Relaxed structures from a DFT study of the reaction O-H* + Zr(NMe2)4 → O-Zr(NMe2)3* + HNMe2 (first ligand exchange) on amorphous Ta2O5 with 4.7 OH per nm²

They can include metastable forms and reference structures, such as a clean host or a free molecule. Learned potentials proposed many of the starting structures, and made any amorphous part.

A slab (C8H36N4O66Ta24Zr), relaxed in r2SCAN+rVV10 with the first 49 atoms held:
139
Lattice="11.1278 0 0 -0.443 11.4116 0 0 0 32.5" pbc="T T F"
H 3.724 9.519 6
H 2.882 7.387 6.176
O 2.842 9.295 6.318
O 2.924 6.495 6.567
H 0.595 9.244 6.573
H 1.854 0.684 7.546
O 0.745 9.534 7.479
H 6.773 5.905 7.679
O 9.882 7.999 7.74
O 7.698 6.181 7.752
O 4.599 10.291 7.785
O 2.536 0.328 8.125
O 4.84 5.154 8.054
Ta 2.679 9.712 8.248
Ta 3.183 6.081 8.387
O 7.596 0.341 8.471
O 9.711 10.951 8.577
H 5.228 4.593 8.747
O 1.61 5.16 8.701
O 10.525 2.332 8.774
O 10.202 5.142 8.752
Ta 9.133 6.652 8.841
O 3.209 7.957 8.753
Ta 5.841 0.005 9.033
O 1.934 2.64 8.963
Ta 10.502 9.309 9.037
O 4.866 1.625 9.154
Ta 9.224 1.087 9.33
Ta 0.371 3.85 9.551
O 7.918 2.576 9.663
O 1.227 9.525 9.707
Ta 3.028 1.444 9.814
O 8.508 8.423 9.819
O 3.427 10.754 9.916
O -0.254 7.551 10.129
O 3.652 5.793 10.381
O 8.093 5.995 10.474
O 5.946 4.169 10.618
O 5.814 10.594 10.649
Ta 7.89 4.029 10.814
O 9.86 3.814 10.904
O 9.649 0.663 11.041
O 5.704 8.032 10.97
O 10.435 9.963 11.014
O 1.763 1.004 11.234
O 3.557 2.826 11.165
O 1.224 3.877 11.188
Ta 7.494 7.897 11.373
O 2.809 8.551 11.393
Ta 4.336 4.613 11.549
Ta 0.807 8.482 11.524
Ta 4.381 9.508 11.601
Ta 0.205 0.011 12.244
O 1.251 6.729 12.31
O -0.03 2.034 12.547
O 7.722 9.374 12.484
O 8.013 3.552 12.596
O 3.802 11.141 12.551
Ta 1.972 2.689 12.719
O 1.004 10.009 12.707
O 5.397 5.53 12.846
O 10.286 8.083 12.757
Ta 10.057 3.596 12.979
O 2.945 4.567 12.978
O 10.038 5.431 12.992
O 7.745 6.806 12.987
O 4.824 8.906 13.333
O 3.586 2.22 13.643
O 9.675 11.126 13.698
O 1.607 0.866 13.794
O 0.822 3.901 13.867
Ta 1.695 5.864 13.863
Ta 3.461 0.319 14.111
Ta 9.647 7.014 14.107
Ta 8.152 10.176 14.198
O 6.697 11.273 14.237
Ta 6.538 5.895 14.301
O 3.029 7.041 14.305
O 9.409 3.101 14.719
O 0.175 6.619 14.935
O 2.834 9.948 14.949
O 8.674 8.457 14.982
O 8.348 5.633 15.147
Ta 4.109 8.535 15.12
O 6.278 4.198 15.16
O 5.653 7.122 15.273
O 4.686 0.724 15.541
Ta 7.954 3.581 15.816
O 2.28 5.237 16.007
O 5.313 9.658 16.056
Ta 6.384 0.137 16.235
O 7.339 1.908 16.226
O 7.936 10.656 16.234
H 2.647 6.083 16.365
H 1.491 5.033 16.522
H 0.947 9.025 16.702
O 3.371 7.713 16.81
H 8.243 10.021 16.887
H 10.7 8.127 17.35
H 2.51 10.979 17.279
O 8.462 4.178 17.558
H 8.753 5.095 17.608
H 5.601 6.542 17.628
C 0.335 8.882 17.596
H 5.826 8.94 17.812
H -0.197 9.827 17.797
O 6.169 0.085 18.007
H 7.235 7.056 18.068
H 3.264 0.949 18.339
C 2.521 11.309 18.319
C 6.191 7.026 18.405
H 3.338 5.211 18.631
Zr 3.207 8.242 18.655
N 5.683 8.384 18.662
N 1.138 8.454 18.729
H 4.427 10.804 18.738
H 1.523 11.193 18.74
N 3.483 10.492 19.088
H 6.131 6.442 19.324
H 7.514 8.876 19.628
C 3.405 5.351 19.713
H 10.653 7.473 19.68
C 6.432 9.002 19.763
H 6.223 10.069 19.797
C 0.306 8.224 19.887
H 4.324 4.845 20.046
N 3.407 6.757 20.052
H 2.554 4.826 20.172
H -0.217 9.139 20.21
C 3.405 10.818 20.518
H 3.987 0.48 20.682
H 0.898 7.858 20.729
H 6.155 8.522 20.705
H 2.426 10.53 20.911
H 4.184 10.287 21.067
C 3.534 6.987 21.47
H 3.5 8.058 21.699
H 4.483 6.598 21.87
H 2.722 6.509 22.039

A slab (C8H36N4O66Ta24Zr), relaxed in r2SCAN+rVV10 with the first 49 atoms held:
139
Lattice="11.1278 0 0 -0.443 11.4116 0 0 0 32.5" pbc="T T F"
H 3.724 9.519 6
H 2.882 7.387 6.176
O 2.842 9.295 6.318
O 2.924 6.495 6.567
H 0.595 9.244 6.573
H 1.854 0.684 7.546
O 0.745 9.534 7.479
H 6.773 5.905 7.679
O 9.882 7.999 7.74
O 7.698 6.181 7.752
O 4.599 10.291 7.785
O 2.536 0.328 8.125
O 4.84 5.154 8.054
Ta 2.679 9.712 8.248
Ta 3.183 6.081 8.387
O 7.596 0.341 8.471
O 9.711 10.951 8.577
H 5.228 4.593 8.747
O 1.61 5.16 8.701
O 10.525 2.332 8.774
O 10.202 5.142 8.752
Ta 9.133 6.652 8.841
O 3.209 7.957 8.753
Ta 5.841 0.005 9.033
O 1.934 2.64 8.963
Ta 10.502 9.309 9.037
O 4.866 1.625 9.154
Ta 9.224 1.087 9.33
Ta 0.371 3.85 9.551
O 7.918 2.576 9.663
O 1.227 9.525 9.707
Ta 3.028 1.444 9.814
O 8.508 8.423 9.819
O 3.427 10.754 9.916
O -0.254 7.551 10.129
O 3.652 5.793 10.381
O 8.093 5.995 10.474
O 5.946 4.169 10.618
O 5.814 10.594 10.649
Ta 7.89 4.029 10.814
O 9.86 3.814 10.904
O 9.649 0.663 11.041
O 5.704 8.032 10.97
O 10.435 9.963 11.014
O 1.763 1.004 11.234
O 3.557 2.826 11.165
O 1.224 3.877 11.188
Ta 7.494 7.897 11.373
O 2.809 8.551 11.393
Ta 4.331 4.611 11.553
Ta 0.793 8.434 11.555
Ta 4.367 9.523 11.565
Ta -0.23 11.41 12.232
O 1.244 6.772 12.425
O -0.038 2.032 12.541
O 7.709 9.386 12.484
O 3.767 11.152 12.521
O 8.003 3.526 12.587
Ta 1.951 2.71 12.717
O 10.22 8.084 12.727
O 0.995 9.995 12.715
O 5.385 5.503 12.875
Ta 10.048 3.591 12.977
O 2.929 4.58 12.973
O 9.982 5.425 12.973
O 7.704 6.806 12.989
O 4.881 8.991 13.324
O 3.57 2.231 13.642
O 9.678 11.108 13.698
O 1.591 0.868 13.79
O 0.797 3.912 13.857
Ta 1.766 5.85 14.014
Ta 3.433 0.331 14.081
Ta 9.641 6.993 14.09
Ta 8.175 10.146 14.195
Ta 6.525 5.899 14.322
O 3.1 7.12 14.263
O 6.68 11.255 14.257
O 9.384 3.087 14.713
O 0.144 6.636 14.919
O 2.845 9.976 14.94
O 8.665 8.456 14.978
Ta 4.139 8.58 15.043
O 8.341 5.62 15.145
O 6.269 4.222 15.228
O 5.69 7.184 15.271
O 4.718 0.739 15.491
Ta 7.961 3.586 15.832
O 2.309 5.359 15.903
Ta 6.392 0.14 16.129
O 5.278 9.691 16.117
O 7.321 1.902 16.231
O 7.942 10.656 16.221
H 1.71 4.793 16.398
H 2.91 6.829 16.55
O 3.368 7.687 16.789
H 1.17 9.163 16.806
H 8.235 10.039 16.897
H -0.116 8.008 17.133
H 5.871 8.381 17.513
H 2.522 10.963 17.534
O 8.544 4.12 17.562
H 5.325 6.031 17.598
C 0.504 8.794 17.589
H 8.967 4.978 17.663
H 7.045 6.343 17.879
H -0.165 9.621 17.878
O 6.205 0.117 18.013
C 6.037 6.499 18.279
N 5.738 7.93 18.422
H 5.047 10.956 18.444
H 3.625 0.865 18.503
C 2.739 11.274 18.56
N 1.242 8.282 18.732
H 2.954 5.583 18.81
Zr 3.321 8.286 18.802
H 7.707 8.312 19.145
H 1.79 11.337 19.109
N 3.664 10.332 19.185
H 5.97 6.021 19.257
H -0.264 6.891 19.262
C 6.662 8.553 19.378
H 6.54 9.635 19.362
C 0.325 7.717 19.696
C 3.132 5.611 19.894
H 10.728 8.467 20.05
H 3.946 4.902 20.101
N 3.453 6.956 20.334
H 2.221 5.231 20.379
H 6.451 8.177 20.383
H 4.904 0.279 20.596
H 0.861 7.332 20.565
C 3.955 10.716 20.559
H 4.628 9.993 21.03
H 3.045 10.791 21.173
C 3.693 7.038 21.752
H 4.554 6.425 22.056
H 3.892 8.069 22.054
H 2.825 6.684 22.33

A slab (C8H36N4O66Ta24Zr), relaxed in r2SCAN+rVV10 with the first 49 atoms held:
139
Lattice="11.1278 0 0 -0.443 11.4116 0 0 0 32.5" pbc="T T F"
H 3.724 9.519 6
H 2.882 7.387 6.176
O 2.842 9.295 6.318
O 2.924 6.495 6.567
H 0.595 9.244 6.573
H 1.854 0.684 7.546
O 0.745 9.534 7.479
H 6.773 5.905 7.679
O 9.882 7.999 7.74
O 7.698 6.181 7.752
O 4.599 10.291 7.785
O 2.536 0.328 8.125
O 4.84 5.154 8.054
Ta 2.679 9.712 8.248
Ta 3.183 6.081 8.387
O 7.596 0.341 8.471
O 9.711 10.951 8.577
H 5.228 4.593 8.747
O 1.61 5.16 8.701
O 10.525 2.332 8.774
O 10.202 5.142 8.752
Ta 9.133 6.652 8.841
O 3.209 7.957 8.753
Ta 5.841 0.005 9.033
O 1.934 2.64 8.963
Ta 10.502 9.309 9.037
O 4.866 1.625 9.154
Ta 9.224 1.087 9.33
Ta 0.371 3.85 9.551
O 7.918 2.576 9.663
O 1.227 9.525 9.707
Ta 3.028 1.444 9.814
O 8.508 8.423 9.819
O 3.427 10.754 9.916
O -0.254 7.551 10.129
O 3.652 5.793 10.381
O 8.093 5.995 10.474
O 5.946 4.169 10.618
O 5.814 10.594 10.649
Ta 7.89 4.029 10.814
O 9.86 3.814 10.904
O 9.649 0.663 11.041
O 5.704 8.032 10.97
O 10.435 9.963 11.014
O 1.763 1.004 11.234
O 3.557 2.826 11.165
O 1.224 3.877 11.188
Ta 7.494 7.897 11.373
O 2.809 8.551 11.393
Ta 4.317 4.609 11.553
Ta 0.805 8.433 11.555
Ta 4.373 9.514 11.57
Ta -0.22 11.398 12.234
O 1.292 6.8 12.483
O 7.667 9.386 12.492
O 3.831 11.18 12.523
O -0.03 2.021 12.575
O 8.005 3.531 12.593
Ta 1.96 2.71 12.713
O 10.222 8.065 12.714
O 1.001 9.982 12.716
O 5.376 5.512 12.869
Ta 10.029 3.587 12.979
O 2.911 4.619 12.957
O 9.983 5.413 13.039
O 7.711 6.811 13.008
O 4.828 8.919 13.296
O 3.603 2.297 13.655
O 9.697 11.05 13.672
O 1.672 0.871 13.786
O 0.792 3.901 13.849
Ta 3.542 0.395 14.086
Ta 1.697 5.814 14.069
Ta 9.615 7.055 14.114
O 7.306 0.162 14.192
Ta 8.116 10.225 14.186
Ta 6.512 5.883 14.309
O 2.977 7.121 14.591
O 9.399 3.116 14.758
O 2.952 10.031 14.941
O 0.123 6.655 14.95
O 8.682 8.51 15
Ta 4.117 8.544 15.076
O 6.318 4.205 15.218
O 8.338 5.663 15.18
O 5.621 7.091 15.297
O 4.839 0.775 15.482
O 5.902 9.644 15.588
O 2.215 4.985 15.832
Ta 8.047 3.739 15.89
H 1.799 4.131 15.983
Ta 6.574 0.347 16.155
O 8.134 10.899 16.182
H 6.209 9.16 16.365
O 7.375 2.087 16.47
H 8.415 10.303 16.881
H 0.907 8.222 16.978
O 3.911 8.408 16.987
H 2.396 10.653 17.139
H 2.994 5.659 17.278
H 5.359 6.047 17.48
O 8.607 4.325 17.627
H 4.886 4.352 17.695
H -0.234 7.142 17.772
O 5.805 11.197 17.814
C 0.343 8.068 17.902
H 10.756 8.899 18
H 3 0.748 18.061
C 4.813 5.358 18.125
C 2.373 11.082 18.141
N 3.407 5.79 18.222
H 8.545 3.699 18.353
H 4.319 10.668 18.558
H 1.385 10.919 18.578
H 2.77 3.849 18.812
Zr 3.244 8.081 18.779
N 3.395 10.431 18.978
C 2.648 4.898 19.108
H 1.59 5.157 19.063
H 5.264 5.361 19.119
N 1.229 7.992 19.053
H 6.022 8.72 19.079
H 3 5.004 20.137
H 6.63 7.403 20.105
C 5.934 8.254 20.067
H 3.92 0.652 20.337
H -0.068 6.843 20.266
C 0.518 7.774 20.289
N 4.565 7.854 20.33
C 3.381 10.972 20.341
H -0.185 8.593 20.503
H 6.283 9.001 20.796
H 2.441 10.71 20.834
H 4.206 10.546 20.91
H 1.212 7.711 21.134
C 4.39 7.313 21.654
H 5.01 6.417 21.817
H 3.349 7.025 21.824
H 4.665 8.04 22.433

A slab (C6H29N3O66Ta24Zr), relaxed in r2SCAN+rVV10 with the first 49 atoms held:
129
Lattice="11.1278 0 0 -0.443 11.4116 0 0 0 32.5" pbc="T T F"
H 3.724 9.519 6
H 2.882 7.387 6.176
O 2.842 9.295 6.318
O 2.924 6.495 6.567
H 0.595 9.244 6.573
H 1.854 0.684 7.546
O 0.745 9.534 7.479
H 6.773 5.905 7.679
O 9.882 7.999 7.74
O 7.698 6.181 7.752
O 4.599 10.291 7.785
O 2.536 0.328 8.125
O 4.84 5.154 8.054
Ta 2.679 9.712 8.248
Ta 3.183 6.081 8.387
O 7.596 0.341 8.471
O 9.711 10.951 8.577
H 5.228 4.593 8.747
O 1.61 5.16 8.701
O 10.525 2.332 8.774
O 10.202 5.142 8.752
Ta 9.133 6.652 8.841
O 3.209 7.957 8.753
Ta 5.841 0.005 9.033
O 1.934 2.64 8.963
Ta 10.502 9.309 9.037
O 4.866 1.625 9.154
Ta 9.224 1.087 9.33
Ta 0.371 3.85 9.551
O 7.918 2.576 9.663
O 1.227 9.525 9.707
Ta 3.028 1.444 9.814
O 8.508 8.423 9.819
O 3.427 10.754 9.916
O -0.254 7.551 10.129
O 3.652 5.793 10.381
O 8.093 5.995 10.474
O 5.946 4.169 10.618
O 5.814 10.594 10.649
Ta 7.89 4.029 10.814
O 9.86 3.814 10.904
O 9.649 0.663 11.041
O 5.704 8.032 10.97
O 10.435 9.963 11.014
O 1.763 1.004 11.234
O 3.557 2.826 11.165
O 1.224 3.877 11.188
Ta 7.494 7.897 11.373
O 2.809 8.551 11.393
Ta 4.318 4.61 11.556
Ta 0.802 8.41 11.568
Ta 4.37 9.516 11.556
Ta -0.216 11.397 12.222
O -0.045 2.024 12.541
O 1.304 6.802 12.505
O 7.708 9.35 12.492
O 3.795 11.154 12.513
O 7.996 3.5 12.583
Ta 1.943 2.719 12.711
O 10.241 8.061 12.732
O 1.006 9.986 12.71
O 5.35 5.53 12.886
Ta 10.026 3.564 12.975
O 2.904 4.611 12.96
O 9.969 5.402 12.974
O 7.699 6.774 12.994
O 4.832 8.938 13.332
O 3.576 2.274 13.64
O 9.712 11.1 13.697
O 1.618 0.884 13.778
O 0.768 3.898 13.848
Ta 3.473 0.369 14.062
Ta 1.737 5.801 14.119
Ta 9.634 6.973 14.074
O 6.587 11.222 14.068
Ta 8.215 10.164 14.249
Ta 6.495 5.914 14.32
O 2.969 7.156 14.606
O 9.349 3.085 14.732
O 8.658 8.432 14.94
O 2.879 10.029 14.946
O 0.108 6.576 14.964
Ta 4.106 8.603 15.055
O 6.256 4.218 15.206
O 8.317 5.611 15.164
O 5.658 7.183 15.297
O 4.812 0.763 15.406
Ta 7.955 3.648 15.849
O 2.313 5.004 15.819
Ta 6.567 0.184 15.898
H 2.027 4.12 16.062
O 7.955 10.759 16.056
O 5.372 9.711 16.156
O 7.285 1.948 16.311
H 7.585 7.292 17.089
O 3.645 8.185 17.073
H 3.193 7.358 17.273
H 5.146 6.099 17.515
H 7.803 9.658 17.472
O 8.5 4.176 17.591
H 8.93 5.026 17.728
H 9.147 7.752 17.786
O 5.879 11.293 17.944
C 8.068 7.703 17.975
N 7.529 9.041 18.254
Zr 5.167 9.14 18.251
H 6.426 0.637 18.525
C 5.242 6.013 18.599
H 6.151 5.427 18.805
H 7.868 7.054 18.829
H 4.393 5.415 18.966
N 5.281 7.316 19.238
H 9.205 9.597 19.44
C 8.11 9.594 19.485
H 7.767 10.619 19.622
H 2.906 8.324 19.835
N 4.135 10.037 19.799
H 3.863 0.627 19.948
H 2.03 9.857 19.999
H 5.594 0.414 20.268
H 7.798 8.992 20.34
C 2.954 9.325 20.268
C 4.17 11.361 20.381
C 5.486 7.17 20.663
H 6.452 6.69 20.894
H 4.708 6.534 21.113
H 5.458 8.14 21.161
H 2.964 9.217 21.363
H 3.974 11.309 21.461

A slab (C6H29N3O66Ta24Zr), relaxed in r2SCAN+rVV10 with the first 49 atoms held:
129
Lattice="11.1278 0 0 -0.443 11.4116 0 0 0 32.5" pbc="T T F"
H 3.724 9.519 6
H 2.882 7.387 6.176
O 2.842 9.295 6.318
O 2.924 6.495 6.567
H 0.595 9.244 6.573
H 1.854 0.684 7.546
O 0.745 9.534 7.479
H 6.773 5.905 7.679
O 9.882 7.999 7.74
O 7.698 6.181 7.752
O 4.599 10.291 7.785
O 2.536 0.328 8.125
O 4.84 5.154 8.054
Ta 2.679 9.712 8.248
Ta 3.183 6.081 8.387
O 7.596 0.341 8.471
O 9.711 10.951 8.577
H 5.228 4.593 8.747
O 1.61 5.16 8.701
O 10.525 2.332 8.774
O 10.202 5.142 8.752
Ta 9.133 6.652 8.841
O 3.209 7.957 8.753
Ta 5.841 0.005 9.033
O 1.934 2.64 8.963
Ta 10.502 9.309 9.037
O 4.866 1.625 9.154
Ta 9.224 1.087 9.33
Ta 0.371 3.85 9.551
O 7.918 2.576 9.663
O 1.227 9.525 9.707
Ta 3.028 1.444 9.814
O 8.508 8.423 9.819
O 3.427 10.754 9.916
O -0.254 7.551 10.129
O 3.652 5.793 10.381
O 8.093 5.995 10.474
O 5.946 4.169 10.618
O 5.814 10.594 10.649
Ta 7.89 4.029 10.814
O 9.86 3.814 10.904
O 9.649 0.663 11.041
O 5.704 8.032 10.97
O 10.435 9.963 11.014
O 1.763 1.004 11.234
O 3.557 2.826 11.165
O 1.224 3.877 11.188
Ta 7.494 7.897 11.373
O 2.809 8.551 11.393
Ta 4.331 4.621 11.557
Ta 0.791 8.432 11.557
Ta 4.374 9.509 11.568
Ta 0.196 0.004 12.234
O -0.052 2.044 12.537
O 1.266 6.797 12.469
O 7.703 9.4 12.46
O 3.768 11.117 12.538
O 7.994 3.516 12.599
Ta 1.94 2.716 12.698
O 10.207 8.074 12.701
O 0.983 9.998 12.716
O 5.345 5.582 12.868
Ta 10.009 3.567 13.037
O 2.93 4.57 12.972
O 9.994 5.41 12.964
O 7.688 6.808 12.97
O 4.88 8.93 13.341
O 3.571 2.204 13.623
O 9.642 11.12 13.689
O 1.564 0.875 13.788
O 0.807 3.91 13.855
Ta 1.723 5.798 14.047
Ta 3.401 0.334 14.068
Ta 9.634 6.977 14.056
Ta 8.144 10.139 14.181
O 6.57 11.164 14.218
Ta 6.486 5.931 14.33
O 3.12 7.048 14.333
O 9.461 3.132 14.792
O 0.125 6.636 14.923
O 8.622 8.443 14.918
O 2.758 9.936 14.925
Ta 4.01 8.576 15.006
O 8.304 5.616 15.055
O 6.18 4.31 15.24
O 4.662 0.668 15.492
O 5.791 7.207 15.454
Ta 7.926 3.671 15.851
O 2.261 5.256 15.889
Ta 6.414 0.213 16.069
O 7.225 1.894 16.08
O 5.265 9.59 16.197
O 7.877 10.614 16.192
H 1.666 4.669 16.367
H 3.183 6.828 16.734
H 7.946 9.876 16.836
O 3.648 7.68 16.851
H 4.543 4.976 16.978
H 8.36 6.772 17.109
H 9.612 7.972 17.399
O 8.209 4.18 17.502
Zr 5.738 8.101 17.588
C 8.725 7.497 17.838
H 6.74 5.423 17.863
O 6.252 0.112 17.969
C 4.771 4.975 18.04
H 3.164 9.768 18.102
N 7.706 8.489 18.181
N 5.926 5.857 18.325
H 4.994 3.95 18.351
H 5.522 10.732 18.466
H 3.902 5.337 18.592
H 9.049 6.938 18.726
H 9.156 9.926 18.731
C 8.257 9.443 19.137
C 3.487 9.629 19.132
N 4.831 9.056 19.188
H 7.539 10.228 19.37
H 2.761 8.976 19.631
H 3.466 10.604 19.636
C 6.258 5.795 19.764
H 7.138 6.405 19.966
H 6.47 4.763 20.057
H 8.557 8.942 20.068
H 5.418 6.17 20.348
H 6.285 8.569 20.64
C 5.304 9.037 20.564
H 5.382 10.055 20.971
H 4.61 8.482 21.209

A slab (C6H29N3O66Ta24Zr), relaxed in r2SCAN+rVV10 with the first 49 atoms held:
129
Lattice="11.1278 0 0 -0.443 11.4116 0 0 0 32.5" pbc="T T F"
H 3.724 9.519 6
H 2.882 7.387 6.176
O 2.842 9.295 6.318
O 2.924 6.495 6.567
H 0.595 9.244 6.573
H 1.854 0.684 7.546
O 0.745 9.534 7.479
H 6.773 5.905 7.679
O 9.882 7.999 7.74
O 7.698 6.181 7.752
O 4.599 10.291 7.785
O 2.536 0.328 8.125
O 4.84 5.154 8.054
Ta 2.679 9.712 8.248
Ta 3.183 6.081 8.387
O 7.596 0.341 8.471
O 9.711 10.951 8.577
H 5.228 4.593 8.747
O 1.61 5.16 8.701
O 10.525 2.332 8.774
O 10.202 5.142 8.752
Ta 9.133 6.652 8.841
O 3.209 7.957 8.753
Ta 5.841 0.005 9.033
O 1.934 2.64 8.963
Ta 10.502 9.309 9.037
O 4.866 1.625 9.154
Ta 9.224 1.087 9.33
Ta 0.371 3.85 9.551
O 7.918 2.576 9.663
O 1.227 9.525 9.707
Ta 3.028 1.444 9.814
O 8.508 8.423 9.819
O 3.427 10.754 9.916
O -0.254 7.551 10.129
O 3.652 5.793 10.381
O 8.093 5.995 10.474
O 5.946 4.169 10.618
O 5.814 10.594 10.649
Ta 7.89 4.029 10.814
O 9.86 3.814 10.904
O 9.649 0.663 11.041
O 5.704 8.032 10.97
O 10.435 9.963 11.014
O 1.763 1.004 11.234
O 3.557 2.826 11.165
O 1.224 3.877 11.188
Ta 7.494 7.897 11.373
O 2.809 8.551 11.393
Ta 4.318 4.611 11.555
Ta 0.803 8.411 11.566
Ta 4.371 9.516 11.559
Ta -0.216 11.397 12.223
O -0.045 2.024 12.544
O 1.299 6.797 12.497
O 7.706 9.351 12.492
O 3.795 11.156 12.515
O 7.997 3.498 12.583
Ta 1.945 2.718 12.71
O 10.24 8.06 12.73
O 1.004 9.985 12.711
O 5.35 5.532 12.885
Ta 10.024 3.564 12.976
O 2.904 4.609 12.958
O 9.97 5.401 12.976
O 7.7 6.774 12.994
O 4.837 8.942 13.332
O 3.577 2.275 13.64
O 9.71 11.101 13.697
O 1.62 0.883 13.778
O 0.77 3.898 13.85
Ta 3.475 0.37 14.066
Ta 1.731 5.799 14.111
Ta 9.633 6.975 14.074
O 6.585 11.229 14.072
Ta 8.212 10.166 14.247
Ta 6.494 5.916 14.319
O 2.967 7.16 14.578
O 9.351 3.09 14.735
O 8.658 8.435 14.937
O 2.877 10.028 14.945
O 0.108 6.578 14.962
Ta 4.098 8.595 15.052
O 6.256 4.22 15.206
O 8.317 5.614 15.165
O 5.663 7.191 15.291
O 4.81 0.768 15.415
Ta 7.955 3.656 15.85
O 2.325 5.023 15.816
Ta 6.569 0.192 15.901
H 2.046 4.14 16.07
O 7.951 10.757 16.055
O 5.353 9.724 16.167
O 7.291 1.951 16.309
O 3.662 8.141 17.049
H 7.532 7.301 17.124
H 3.189 7.329 17.259
H 7.781 9.654 17.461
O 8.489 4.185 17.596
H 8.902 5.041 17.741
H 4.956 5.995 17.659
H 9.13 7.747 17.744
C 8.06 7.714 17.983
O 5.902 11.299 17.952
Zr 5.137 9.17 18.232
N 7.548 9.061 18.273
H 6.578 0.582 18.572
C 5.189 6.008 18.725
H 7.895 7.072 18.849
H 4.401 0.684 18.91
H 6.128 5.449 18.863
N 5.29 7.362 19.227
H 4.404 5.444 19.253
H 9.325 9.669 19.27
H 2.785 0.135 19.353
C 8.242 9.644 19.43
C 3.852 0.06 19.612
N 3.856 10.091 19.568
H 7.894 10.664 19.591
H 1.928 9.402 20.092
H 8.037 9.052 20.322
H 3.232 8.235 20.358
C 2.976 9.292 20.409
H 3.965 0.482 20.622
C 5.695 7.378 20.615
H 6.68 6.91 20.773
H 5.744 8.403 21
H 4.981 6.831 21.25
H 3.029 9.614 21.46

A slab (C6H29N3O66Ta24Zr), relaxed in r2SCAN+rVV10 with the first 49 atoms held:
129
Lattice="11.1278 0 0 -0.443 11.4116 0 0 0 32.5" pbc="T T F"
H 3.724 9.519 6
H 2.882 7.387 6.176
O 2.842 9.295 6.318
O 2.924 6.495 6.567
H 0.595 9.244 6.573
H 1.854 0.684 7.546
O 0.745 9.534 7.479
H 6.773 5.905 7.679
O 9.882 7.999 7.74
O 7.698 6.181 7.752
O 4.599 10.292 7.785
O 2.536 0.328 8.125
O 4.84 5.154 8.054
Ta 2.679 9.712 8.248
Ta 3.183 6.081 8.387
O 7.596 0.341 8.471
O 9.711 10.951 8.577
H 5.228 4.592 8.747
O 1.61 5.16 8.701
O 10.525 2.332 8.774
O 10.202 5.142 8.752
Ta 9.133 6.652 8.841
O 3.209 7.957 8.753
Ta 5.841 0.005 9.033
O 1.934 2.64 8.963
Ta 10.502 9.309 9.037
O 4.866 1.625 9.154
Ta 9.224 1.087 9.33
Ta 0.372 3.85 9.551
O 7.918 2.576 9.663
O 1.227 9.526 9.707
Ta 3.028 1.444 9.814
O 8.508 8.423 9.819
O 3.427 10.754 9.916
O -0.254 7.551 10.128
O 3.652 5.792 10.381
O 8.093 5.994 10.474
O 5.946 4.169 10.618
O 5.814 10.594 10.649
Ta 7.89 4.029 10.814
O 9.86 3.814 10.904
O 9.649 0.663 11.041
O 5.704 8.032 10.97
O 10.435 9.963 11.014
O 1.763 1.004 11.234
O 3.557 2.826 11.165
O 1.224 3.877 11.188
Ta 7.494 7.897 11.373
O 2.809 8.551 11.393
Ta 4.328 4.621 11.559
Ta 0.794 8.432 11.559
Ta 4.373 9.517 11.573
Ta -0.243 11.404 12.243
O -0.025 2.032 12.53
O 1.261 6.792 12.46
O 7.716 9.374 12.47
O 8.006 3.535 12.594
O 3.799 11.125 12.554
Ta 1.962 2.705 12.701
O 10.217 8.081 12.727
O 0.985 9.993 12.718
O 5.353 5.571 12.874
Ta 10.054 3.585 12.967
O 2.924 4.577 12.966
O 9.998 5.421 12.985
O 7.699 6.783 12.981
O 4.882 8.917 13.337
O 3.612 2.235 13.623
O 9.656 11.13 13.693
O 1.614 0.891 13.797
O 0.801 3.902 13.848
Ta 3.466 0.376 14.097
Ta 1.721 5.81 14.052
Ta 9.63 7.002 14.084
Ta 8.134 10.165 14.194
O 6.638 11.208 14.207
Ta 6.525 5.883 14.313
O 3.1 7.058 14.351
O 9.427 3.056 14.707
O 0.131 6.651 14.936
O 8.595 8.42 14.943
O 2.759 9.955 14.913
Ta 4.004 8.602 15.001
O 6.25 4.178 15.114
O 8.324 5.571 15.115
O 5.78 7.126 15.444
O 4.663 0.672 15.558
Ta 7.95 3.555 15.755
O 2.264 5.219 15.872
O 7.303 1.874 16.092
Ta 6.391 0.115 16.232
O 5.29 9.558 16.155
O 7.879 10.588 16.226
H 1.724 4.565 16.326
H 3.185 6.867 16.769
O 3.647 7.722 16.856
H 7.948 9.855 16.873
H 4.3 5.076 17.094
H 8.064 6.748 17.308
H 9.384 7.898 17.407
O 8.436 4.039 17.528
Zr 5.774 7.86 17.52
H 3.253 10.088 17.925
O 6.274 0.138 17.999
H 5.349 3.994 18.01
C 8.518 7.513 17.959
C 4.759 4.921 18.069
H 8.345 3.394 18.236
N 7.569 8.575 18.292
N 5.599 6.04 18.461
H 3.958 4.746 18.802
H 9.08 9.946 18.843
H 8.872 6.986 18.854
C 3.387 9.678 18.923
H 5.332 10.147 18.911
H 2.737 8.812 19.036
N 4.795 9.279 19.109
C 8.141 9.522 19.227
H 7.455 10.352 19.397
H 6.944 4.837 19.56
C 6.309 5.724 19.687
H 3.118 10.442 19.66
H 6.947 6.551 20.003
H 8.381 9.039 20.187
H 5.606 5.509 20.505
C 5.022 8.859 20.499
H 4.439 7.961 20.706
H 6.075 8.635 20.657
H 4.718 9.644 21.2
